Relaxed structures from a DFT study of HF adsorbed on Ge(100)-(2×1), with one SH and one H on each dimer, and every SH on the same side of the row

They can include metastable forms and reference structures, such as a clean host or a free molecule. Learned potentials proposed many of the starting structures, and made any amorphous part.

A slab (FGe56H25S4), relaxed in r2SCAN+rVV10 with the first 32 atoms held:
86
Lattice="11.3135 0 0 0 11.3135 0 0 0 29" pbc="T T F"
H 3.677 0.849 5.008
H 9.332 0.846 5.002
H 4.809 1.98 5.006
H 10.468 1.982 5.001
H 0.847 3.673 5.001
H 6.505 3.678 5.008
H 1.982 4.81 5.002
H 7.637 4.81 5.006
H 3.675 6.502 5
H 9.333 6.506 5.008
H 4.812 7.638 5.001
H 10.465 7.64 5.005
H 0.85 9.334 5.009
H 6.503 9.33 5.001
H 1.98 10.467 5.006
H 7.641 10.466 5
Ge 2.828 0 5.938
Ge 8.485 0 5.938
Ge 0 2.828 5.938
Ge 5.657 2.828 5.938
Ge 2.828 5.657 5.938
Ge 8.485 5.657 5.938
Ge 0 8.485 5.938
Ge 5.657 8.485 5.938
Ge 1.414 1.414 7.353
Ge 7.071 1.414 7.353
Ge 4.243 4.243 7.353
Ge 9.899 4.243 7.353
Ge 1.414 7.071 7.353
Ge 7.071 7.071 7.353
Ge 4.243 9.899 7.353
Ge 9.899 9.899 7.353
Ge 11.292 0.019 8.762
Ge 8.508 2.804 8.756
Ge 2.807 2.851 8.761
Ge 0.022 5.636 8.758
Ge 5.633 5.68 8.76
Ge 2.846 8.466 8.758
Ge 8.464 8.507 8.761
Ge 5.679 11.292 8.757
Ge 4.244 1.413 10.085
Ge 7.071 4.239 10.08
Ge 9.907 7.076 10.088
Ge 1.416 9.9 10.094
Ge 9.897 1.412 10.253
Ge 1.413 4.246 10.254
Ge 4.235 7.074 10.251
Ge 7.07 9.902 10.252
Ge 5.666 2.82 11.449
Ge 8.495 5.646 11.437
Ge 0.01 8.48 11.466
Ge 2.839 11.311 11.454
Ge 8.479 0.002 11.716
Ge 11.311 2.829 11.706
Ge 2.819 5.668 11.716
Ge 5.64 8.499 11.705
Ge 1.492 1.337 12.991
Ge 6.982 1.482 13.02
Ge 4.31 4.158 12.984
Ge 9.826 4.322 13.004
Ge 7.137 6.991 12.965
Ge 1.335 7.152 13.041
Ge 9.986 9.834 13.007
Ge 4.16 9.983 13.028
Ge 6.209 5.102 14.223
Ge 9.014 7.937 14.212
Ge 5.121 0.532 14.293
Ge 3.343 2.312 14.27
Ge 7.977 3.336 14.263
Ge 10.791 6.161 14.29
Ge 2.307 9.012 14.302
Ge 0.544 10.797 14.28
H 5.494 0.167 15.736
H 8.321 3.006 15.723
H 11.114 5.777 15.737
H 2.689 8.657 15.746
H 4.944 6.584 16.151
S 0.059 0.294 16.302
S 2.69 2.977 16.302
S 8.389 8.64 16.284
H 3.712 3.853 16.427
S 5.806 5.581 16.401
H 7.793 7.472 16.615
H 10.362 8.325 16.845
F 0.003 8.287 16.895
H 0.088 10.399 16.896
